Relaxed surfaces of TiNb2C3 (Immm)

Miller indices refer to the conventional cell with roughly a = 3.1 Å, b = 4.4 Å, c = 9.4 Å. A slab's termination, or an adsorbate's site, needn't be the most stable one. Unless it was free, the lattice is the bulk crystal's, which may come from another functional.

A (010) slab (12 C, 8 Nb and 4 Ti atoms), relaxed in RPBE:
24
Lattice="3.1527 0 0 0 9.4531 0 0 0 21.4733" pbc="T T F"
C 1.576 4.727 7.347
C 1.576 1.548 7.373
C 1.576 7.905 7.373
Ti 0 0 7.517
Nb 0 3.145 7.521
Nb 0 6.308 7.521
C 0 0 9.61
C 0 3.187 9.57
C 0 6.266 9.57
Nb 1.576 1.543 9.677
Ti 1.576 4.727 9.657
Nb 1.576 7.91 9.677
Ti 0 0 11.816
Nb 0 3.184 11.796
Nb 0 6.27 11.796
C 1.576 1.539 11.903
C 1.576 4.727 11.863
C 1.576 7.914 11.903
Nb 1.576 1.582 13.952
Ti 1.576 4.727 13.956
Nb 1.576 7.871 13.952
C 0 0 14.127
C 0 3.178 14.1
C 0 6.275 14.1

A (010) slab with H added as an adsorbate (24 C, 1 H, 16 Nb and 8 Ti atoms), relaxed in RPBE with the first 24 atoms held:
49
Lattice="6.3055 0 0 0 9.4531 0 0 0 21.4733" pbc="T T F"
C 1.576 1.548 6.123
C 4.729 1.548 6.123
C 1.576 4.727 6.097
C 4.729 4.727 6.097
C 1.576 7.905 6.123
C 4.729 7.905 6.123
Ti 0 0 6.267
Ti 3.153 0 6.267
Nb 0 3.145 6.271
Nb 3.153 3.145 6.271
Nb 0 6.308 6.271
Nb 3.153 6.308 6.271
C 0 3.187 8.32
C 3.153 3.187 8.32
C 0 6.266 8.32
C 3.153 6.266 8.32
C 0 0 8.36
C 3.153 0 8.36
Nb 1.576 1.543 8.427
Nb 4.729 1.543 8.427
Ti 1.576 4.727 8.407
Ti 4.729 4.727 8.407
Nb 1.576 7.91 8.427
Nb 4.729 7.91 8.427
Nb 0 3.193 10.538
Nb 3.153 3.181 10.544
Nb 0 6.27 10.538
Nb 3.153 6.272 10.528
C 1.578 1.534 10.647
C 4.728 1.534 10.647
C 1.577 4.727 10.609
C 4.728 4.727 10.609
C 1.575 7.914 10.647
C 4.73 7.914 10.647
Ti 0 9.45 10.557
Ti 3.153 9.446 10.553
Nb 1.597 1.542 12.686
Nb 4.708 1.542 12.686
Ti 1.617 4.759 12.682
Ti 4.688 4.759 12.682
Nb 1.572 7.869 12.693
Nb 4.733 7.869 12.693
C 3.153 3.169 12.845
C 0 6.278 12.841
C 3.153 6.261 12.851
C 0 9.436 12.872
C 3.153 9.446 12.896
C 0 3.155 12.962
H 0 3.668 13.97

A (010) slab with OH added as an adsorbate (24 C, 1 H, 16 Nb, 1 O and 8 Ti atoms), relaxed in RPBE with the first 24 atoms held:
50
Lattice="6.3055 0 0 0 9.4531 0 0 0 21.4733" pbc="T T F"
C 1.576 1.548 6.123
C 4.729 1.548 6.123
C 1.576 4.727 6.097
C 4.729 4.727 6.097
C 1.576 7.905 6.123
C 4.729 7.905 6.123
Ti 0 0 6.267
Ti 3.153 0 6.267
Nb 0 3.145 6.271
Nb 3.153 3.145 6.271
Nb 0 6.308 6.271
Nb 3.153 6.308 6.271
C 0 3.187 8.32
C 3.153 3.187 8.32
C 0 6.266 8.32
C 3.153 6.266 8.32
C 0 0 8.36
C 3.153 0 8.36
Nb 1.576 1.543 8.427
Nb 4.729 1.543 8.427
Ti 1.576 4.727 8.407
Ti 4.729 4.727 8.407
Nb 1.576 7.91 8.427
Nb 4.729 7.91 8.427
Nb 0.006 6.267 10.539
Nb 3.146 6.264 10.539
Ti 0.035 0.041 10.585
Ti 3.125 0.035 10.58
Nb 0.024 3.165 10.563
Nb 3.125 3.16 10.561
C 1.576 4.726 10.615
C 4.729 4.725 10.605
C 1.577 7.918 10.649
C 4.731 7.912 10.64
C 1.577 1.547 10.665
C 4.731 1.542 10.652
Nb 4.728 1.582 12.705
Ti 1.574 4.738 12.709
Ti 4.728 4.729 12.691
Nb 1.58 7.87 12.699
Nb 4.729 7.879 12.679
C 3.158 3.187 12.846
C 6.29 3.197 12.829
C 0.002 6.278 12.836
C 3.152 6.279 12.836
C 3.169 9.445 12.849
C 6.295 9.448 12.868
Nb 1.581 1.594 13.008
O 1.571 1.573 14.988
H 0.971 1.037 15.524

A (010) slab with OH added as an adsorbate (24 C, 1 H, 16 Nb, 1 O and 8 Ti atoms), relaxed in RPBE with the first 24 atoms held:
50
Lattice="6.3055 0 0 0 9.4531 0 0 0 21.4733" pbc="T T F"
C 1.576 1.548 6.123
C 4.729 1.548 6.123
C 1.576 4.727 6.097
C 4.729 4.727 6.097
C 1.576 7.905 6.123
C 4.729 7.905 6.123
Ti 0 0 6.267
Ti 3.153 0 6.267
Nb 0 3.145 6.271
Nb 3.153 3.145 6.271
Nb 0 6.308 6.271
Nb 3.153 6.308 6.271
C 0 3.187 8.32
C 3.153 3.187 8.32
C 0 6.266 8.32
C 3.153 6.266 8.32
C 0 0 8.36
C 3.153 0 8.36
Nb 1.576 1.543 8.427
Nb 4.729 1.543 8.427
Ti 1.576 4.727 8.407
Ti 4.729 4.727 8.407
Nb 1.576 7.91 8.427
Nb 4.729 7.91 8.427
Ti 0.003 0 10.561
Ti 3.15 0.001 10.561
C 4.73 1.541 10.643
Nb 0.021 3.202 10.561
Nb 3.13 3.203 10.558
C 1.577 4.726 10.622
C 4.73 4.726 10.615
Nb 0.024 6.247 10.562
Nb 3.134 6.252 10.558
C 4.731 7.912 10.644
C 1.577 1.54 10.651
C 1.577 7.912 10.65
Nb 1.577 1.574 12.703
Nb 4.73 1.582 12.692
Ti 4.725 4.726 12.711
Nb 1.58 7.878 12.7
Nb 4.73 7.872 12.693
C 3.164 3.164 12.843
C 6.288 3.161 12.837
C 3.171 6.294 12.834
C 6.293 6.286 12.849
C 0.001 0 12.867
C 3.153 9.452 12.868
Ti 1.576 4.727 13.093
O 1.579 4.731 14.968
H 0.823 5.033 15.491

A (103) slab (12 C, 8 Nb and 4 Ti atoms), relaxed in RPBE:
24
Lattice="4.4622 0 0 -2.2311 6.6861 0 0 0 21.5131" pbc="T T F"
C 2.231 0 7.374
C 0 2.209 7.379
C 2.231 4.472 7.399
Nb 2.231 2.223 7.543
Nb 0 4.469 7.543
Ti 2.231 6.678 7.535
C 2.231 2.253 9.626
C 0 4.454 9.596
C 2.231 6.657 9.593
Nb 0 2.207 9.695
Ti 2.231 4.474 9.695
Nb 0 6.685 9.679
Ti 2.231 2.208 11.818
Nb 0 4.475 11.818
Nb 2.231 6.684 11.834
C 2.231 0.026 11.92
C 0 2.228 11.917
C 2.231 4.429 11.887
Ti 2.231 0.005 13.978
Nb 0 2.214 13.971
Nb 2.231 4.46 13.97
C 2.231 2.21 14.114
C 0 4.474 14.134
C 2.231 6.682 14.139

A (103) slab with H added as an adsorbate (24 C, 1 H, 16 Nb and 8 Ti atoms), relaxed in RPBE with the first 24 atoms held:
49
Lattice="2.2311 6.6861 0 -8.9244 0 0 0 0 21.5131" pbc="T T F"
C -6.693 0 6.124
C -2.231 0 6.124
C -4.462 2.209 6.129
C 0 2.209 6.129
C -6.693 4.472 6.149
C -2.231 4.472 6.149
Nb -6.693 2.223 6.293
Nb -2.231 2.223 6.293
Nb -4.462 4.469 6.293
Nb 0 4.469 6.293
Ti -6.693 6.678 6.285
Ti -2.231 6.678 6.285
C -4.462 4.454 8.346
C 0 4.454 8.346
C -6.693 6.657 8.343
C -2.231 6.657 8.343
Nb -4.462 2.207 8.445
Nb 0 2.207 8.445
C -6.693 2.253 8.376
C -2.231 2.253 8.376
Ti -6.693 4.474 8.445
Ti -2.231 4.474 8.445
Nb -4.462 6.685 8.429
Nb 0 6.685 8.429
Nb -4.461 0.001 10.57
Ti -6.695 2.208 10.55
Ti -2.23 2.209 10.553
C -6.692 4.42 10.632
C -2.232 4.431 10.625
Nb -4.458 4.478 10.561
Nb -0.004 4.479 10.559
Nb -6.693 6.672 10.591
C -6.693 0.027 10.672
C -2.229 0.025 10.672
C -4.456 2.232 10.655
C -0.006 2.231 10.658
Ti -6.642 0.015 12.707
Ti -2.279 0.011 12.712
Nb -4.444 2.222 12.705
Nb -0.02 2.251 12.702
Nb -6.686 4.387 12.704
Nb -2.236 4.466 12.711
C -4.463 0 12.903
C -6.682 2.234 12.852
C -2.24 2.223 12.855
C -4.457 4.47 12.885
C -0.004 4.465 12.899
C 0.001 0.037 13.008
H -6.678 6.297 14.054

A (103) slab with OH added as an adsorbate (24 C, 1 H, 16 Nb, 1 O and 8 Ti atoms), relaxed in RPBE with the first 24 atoms held:
50
Lattice="2.2311 6.6861 0 -8.9244 0 0 0 0 21.5131" pbc="T T F"
C -6.693 0 6.124
C -2.231 0 6.124
C -4.462 2.209 6.129
C 0 2.209 6.129
C -6.693 4.472 6.149
C -2.231 4.472 6.149
Nb -6.693 2.223 6.293
Nb -2.231 2.223 6.293
Nb -4.462 4.469 6.293
Nb 0 4.469 6.293
Ti -6.693 6.678 6.285
Ti -2.231 6.678 6.285
C -4.462 4.454 8.346
C 0 4.454 8.346
C -6.693 6.657 8.343
C -2.231 6.657 8.343
Nb -4.462 2.207 8.445
Nb 0 2.207 8.445
C -6.693 2.253 8.376
C -2.231 2.253 8.376
Ti -6.693 4.474 8.445
Ti -2.231 4.474 8.445
Nb -4.462 6.685 8.429
Nb 0 6.685 8.429
Ti -2.225 2.217 10.565
Ti -6.698 2.254 10.587
C -2.231 4.433 10.627
Nb -4.52 4.466 10.576
Nb 0.058 4.469 10.574
Nb -6.687 6.647 10.607
Nb -2.237 6.683 10.579
C -6.691 0.024 10.667
C -2.232 0.025 10.668
C -4.461 2.227 10.665
C -0.001 2.223 10.665
C -6.693 4.43 10.653
Ti -6.681 0.015 12.722
Ti -2.24 0.01 12.725
Nb -4.456 2.216 12.722
Nb -0.004 2.213 12.72
Nb -2.23 4.463 12.699
C 0.001 0.013 12.885
C -6.691 2.205 12.864
C -2.231 2.211 12.851
C -4.439 4.477 12.874
C -0.02 4.476 12.876
C -2.231 6.684 12.873
Nb -6.693 4.463 13.045
O -6.69 4.452 15.021
H -6.653 5.263 15.546

A (103) slab with OH added as an adsorbate (24 C, 1 H, 16 Nb, 1 O and 8 Ti atoms), relaxed in RPBE with the first 24 atoms held:
50
Lattice="2.2311 6.6861 0 -8.9244 0 0 0 0 21.5131" pbc="T T F"
C -6.693 0 6.124
C -2.231 0 6.124
C -4.462 2.209 6.129
C 0 2.209 6.129
C -6.693 4.472 6.149
C -2.231 4.472 6.149
Nb -6.693 2.223 6.293
Nb -2.231 2.223 6.293
Nb -4.462 4.469 6.293
Nb 0 4.469 6.293
Ti -6.693 6.678 6.285
Ti -2.231 6.678 6.285
C -4.462 4.454 8.346
C 0 4.454 8.346
C -6.693 6.657 8.343
C -2.231 6.657 8.343
Nb -4.462 2.207 8.445
Nb 0 2.207 8.445
C -6.693 2.253 8.376
C -2.231 2.253 8.376
Ti -6.693 4.474 8.445
Ti -2.231 4.474 8.445
Nb -4.462 6.685 8.429
Nb 0 6.685 8.429
Ti -6.698 2.202 10.567
Ti -2.227 2.174 10.59
C -6.691 4.427 10.636
C -2.233 4.427 10.635
Nb -4.456 4.475 10.567
Nb -0.006 4.5 10.586
Nb -2.179 6.685 10.591
Nb 2.18 6.68 10.591
C -6.693 0.019 10.658
C -2.231 0.022 10.687
C -4.463 2.226 10.667
C -0.001 2.224 10.664
Ti -6.693 0.002 12.713
Nb -4.468 2.209 12.723
Nb 0.007 2.214 12.721
Nb -2.236 4.449 12.723
Nb -6.689 4.456 12.722
C -6.693 2.206 12.851
C -2.231 2.225 12.882
C -4.463 4.47 12.868
C 0.002 4.452 12.884
C -6.664 6.676 12.881
C -2.26 6.675 12.882
Ti 0 6.683 13.12
O 0.001 6.679 14.994
H -2.165 0.794 15.532
